Relaxed structures: P63/mmc InSe(0001) on P213 RuSi(100)

5 cells of InSe(0001) on 3 of RuSi(100), with [1-100] along [011]; the film is strained by −0.9% and −4.7% in the plane and +1.8% along its normal. The learned potential PET-MAD placed the film on the substrate, for up to three pairs of terminations. DFT then relaxed up to 6 Å on each side of the interface, with the rest of the substrate held and the rest of the film rigid, and the same atoms of each slab alone.

The interface (30 In, 60 Ru, 30 Se and 60 Si atoms), relaxed in r2SCAN+rVV10:
180
Lattice="4.7012 4.7012 0 -9.4023 4.7012 0 0 0 60.48" pbc="T T F"
Ru 0.489 2.013 6.806
Si -1.817 2.802 6.838
Ru -4.212 6.714 6.806
Ru 0.489 6.714 6.806
Si -6.518 7.503 6.838
Si -1.817 7.503 6.838
Si -4.279 4.338 7.534
Si 0.423 4.338 7.534
Si -4.279 9.039 7.534
Ru -6.551 5.182 7.689
Ru -1.85 5.182 7.689
Ru 2.851 5.182 7.689
Si -0.424 1.938 9.028
Ru -2.861 2.915 9.021
Ru 1.84 2.915 9.021
Si -5.126 6.639 9.028
Si -0.424 6.639 9.028
Ru -2.861 7.616 9.021
Si -7.449 5.135 9.902
Si -2.748 5.135 9.902
Si 1.954 5.135 9.902
Ru -5.251 4.15 10.041
Ru -0.55 4.15 10.041
Ru -5.251 8.851 10.041
Ru 0.548 1.786 11.26
Ru -4.153 6.488 11.26
Ru 0.548 6.488 11.26
Si -1.935 2.766 11.413
Si 2.766 2.766 11.413
Si -1.935 7.467 11.413
Si -4.288 4.288 12.232
Si 0.413 4.288 12.232
Si -4.288 8.99 12.232
Ru -6.487 5.266 12.384
Ru -1.786 5.266 12.384
Ru 2.915 5.266 12.384
Ru -2.915 2.915 13.606
Ru 1.786 2.915 13.606
Ru -2.915 7.616 13.606
Si -0.413 1.938 13.758
Si -5.114 6.639 13.758
Si -0.413 6.639 13.758
Si -7.465 5.114 14.583
Si -2.763 5.114 14.583
Si 1.938 5.114 14.583
Ru -5.266 4.136 14.735
Ru -0.565 4.136 14.735
Ru 4.136 4.136 14.735
Ru 0.565 1.786 15.956
Ru -4.136 6.487 15.956
Ru 0.565 6.487 15.956
Si -1.938 2.763 16.108
Si 2.763 2.763 16.108
Si -1.938 7.465 16.108
Si -4.288 4.288 16.934
Si 0.413 4.288 16.934
Si -4.288 8.99 16.934
Ru -6.487 5.266 17.086
Ru -1.786 5.266 17.086
Ru 2.915 5.266 17.086
Ru -2.915 2.915 18.307
Ru 1.786 2.915 18.307
Ru -2.915 7.616 18.307
Si -0.413 1.938 18.459
Si -5.114 6.639 18.459
Si -0.413 6.639 18.459
Si -7.465 5.114 19.284
Si -2.763 5.114 19.284
Si 1.938 5.114 19.284
Ru -5.266 4.136 19.436
Ru -0.565 4.136 19.436
Ru 4.136 4.136 19.436
Ru 0.565 1.786 20.657
Ru -4.136 6.487 20.657
Ru 0.565 6.487 20.657
Si -1.938 2.763 20.809
Si 2.763 2.763 20.809
Si -1.938 7.465 20.809
Si -4.288 4.288 21.635
Si 0.413 4.288 21.635
Si -4.288 8.99 21.635
Ru -6.487 5.266 21.787
Ru -1.786 5.266 21.787
Ru 2.915 5.266 21.787
Ru -2.915 2.915 23.008
Ru 1.786 2.915 23.008
Ru -2.915 7.616 23.008
Si -0.413 1.938 23.16
Si -5.114 6.639 23.16
Si -0.413 6.639 23.16
Si -7.471 5.112 23.99
Si -2.757 5.113 23.999
Si 1.924 5.121 23.995
Ru -5.253 4.133 24.11
Ru -0.555 4.14 24.141
Ru -5.258 8.837 24.12
Ru 0.54 1.794 25.334
Ru -4.142 6.478 25.338
Ru 0.542 6.51 25.35
Si -1.961 2.814 25.52
Si 2.743 2.789 25.472
Si -1.951 7.488 25.5
Ru -6.52 5.274 26.345
Si -4.3 4.276 26.366
Si 0.43 4.305 26.403
Ru -1.784 5.277 26.445
Ru 2.882 5.291 26.378
Si -4.29 8.987 26.365
Ru 1.85 2.826 27.655
Ru -2.892 2.863 27.712
Ru -2.883 7.533 27.681
Si -0.432 1.974 27.882
Si -5.148 6.697 27.91
Si -0.433 6.693 27.948
Si -7.64 5.171 28.473
Si -3.014 5.183 28.512
Si 1.848 5.153 28.553
Ru -5.308 4.403 28.71
Ru 4.172 4.362 28.707
Ru -0.415 4.273 28.763
Se 0.608 3.133 30.986
Se -1.991 5.789 31.04
Se -5.739 4.843 31.135
Se -4.924 8.729 31.138
Se -3.018 2.135 31.164
In -6.579 7.091 32.349
In -2.711 7.948 32.416
In -0.86 1.53 32.495
In -3.573 4.302 32.54
In 0.152 5.225 32.532
In -6.486 7.095 35.213
In -2.719 8.04 35.233
In -0.833 1.456 35.264
In -3.652 4.278 35.286
In 0.101 5.217 35.282
Se -3.005 2.109 36.583
Se 0.756 3.049 36.583
Se -5.825 4.929 36.583
Se -2.064 5.87 36.583
Se -4.885 8.69 36.583
Se -0.847 1.446 39.748
Se -3.668 4.267 39.748
Se 0.093 5.207 39.748
Se -6.488 7.088 39.748
Se -2.728 8.028 39.748
In -3.015 2.098 41.076
In 0.746 3.038 41.076
In -5.836 4.918 41.076
In -2.075 5.858 41.076
In -4.895 8.679 41.076
In -3.019 2.1 43.862
In 0.742 3.04 43.862
In -5.839 4.92 43.862
In -2.078 5.86 43.862
In -4.899 8.681 43.862
Se -0.849 1.448 45.192
Se -3.67 4.268 45.192
Se 0.091 5.209 45.192
Se -6.49 7.089 45.192
Se -2.729 8.029 45.192
Se -3.013 2.105 48.357
Se 0.748 3.046 48.357
Se -5.834 4.926 48.357
Se -2.073 5.866 48.357
Se -4.893 8.687 48.357
In -0.844 1.455 49.686
In -3.665 4.276 49.686
In 0.096 5.216 49.686
In -6.486 7.096 49.686
In -2.725 8.037 49.686
In -0.839 1.451 52.469
In -3.66 4.271 52.469
In 0.101 5.211 52.469
In -6.48 7.092 52.469
In -2.719 8.032 52.469
Se -3.007 2.102 53.796
Se 0.754 3.042 53.796
Se -5.828 4.923 53.796
Se -2.067 5.863 53.796
Se -4.888 8.684 53.796

The strained slab of P63/mmc InSe(0001) alone (30 In and 30 Se atoms), relaxed in r2SCAN+rVV10:
60
Lattice="4.7012 4.7012 0 -9.4023 4.7012 0 0 0 35.84" pbc="T T F"
Se -2.984 2.164 6.595
Se 0.777 3.105 6.594
Se -5.804 4.986 6.595
Se -2.044 5.924 6.595
Se -4.864 8.747 6.595
In -0.815 1.513 7.924
In -3.636 4.333 7.925
In 0.125 5.273 7.924
In -6.457 7.154 7.925
In -2.695 8.095 7.924
In -0.825 1.506 10.708
In -3.647 4.327 10.708
In 0.115 5.267 10.707
In -6.467 7.147 10.707
In -2.706 8.089 10.707
Se -2.995 2.159 12.032
Se 0.766 3.099 12.032
Se -5.815 4.98 12.032
Se -2.054 5.92 12.032
Se -4.875 8.741 12.032
Se -0.837 1.497 15.197
Se -3.658 4.317 15.197
Se 0.103 5.258 15.197
Se -6.479 7.138 15.197
Se -2.718 8.079 15.197
In -3.005 2.148 16.526
In 0.756 3.088 16.526
In -5.826 4.969 16.526
In -2.065 5.909 16.526
In -4.886 8.73 16.526
In -3.009 2.15 19.312
In 0.752 3.09 19.312
In -5.83 4.971 19.312
In -2.069 5.911 19.312
In -4.889 8.732 19.312
Se -0.839 1.498 20.641
Se -3.66 4.319 20.641
Se 0.101 5.259 20.641
Se -6.48 7.14 20.641
Se -2.72 8.08 20.641
Se -3.003 2.156 23.806
Se 0.758 3.096 23.806
Se -5.824 4.977 23.806
Se -2.063 5.917 23.806
Se -4.883 8.738 23.806
In -0.834 1.506 25.135
In -3.655 4.326 25.135
In 0.106 5.267 25.135
In -6.476 7.147 25.135
In -2.715 8.087 25.135
In -0.829 1.501 27.918
In -3.65 4.322 27.918
In 0.111 5.262 27.918
In -6.47 7.143 27.918
In -2.709 8.083 27.918
Se -2.997 2.153 29.246
Se 0.764 3.093 29.246
Se -5.818 4.973 29.246
Se -2.057 5.914 29.246
Se -4.878 8.734 29.246
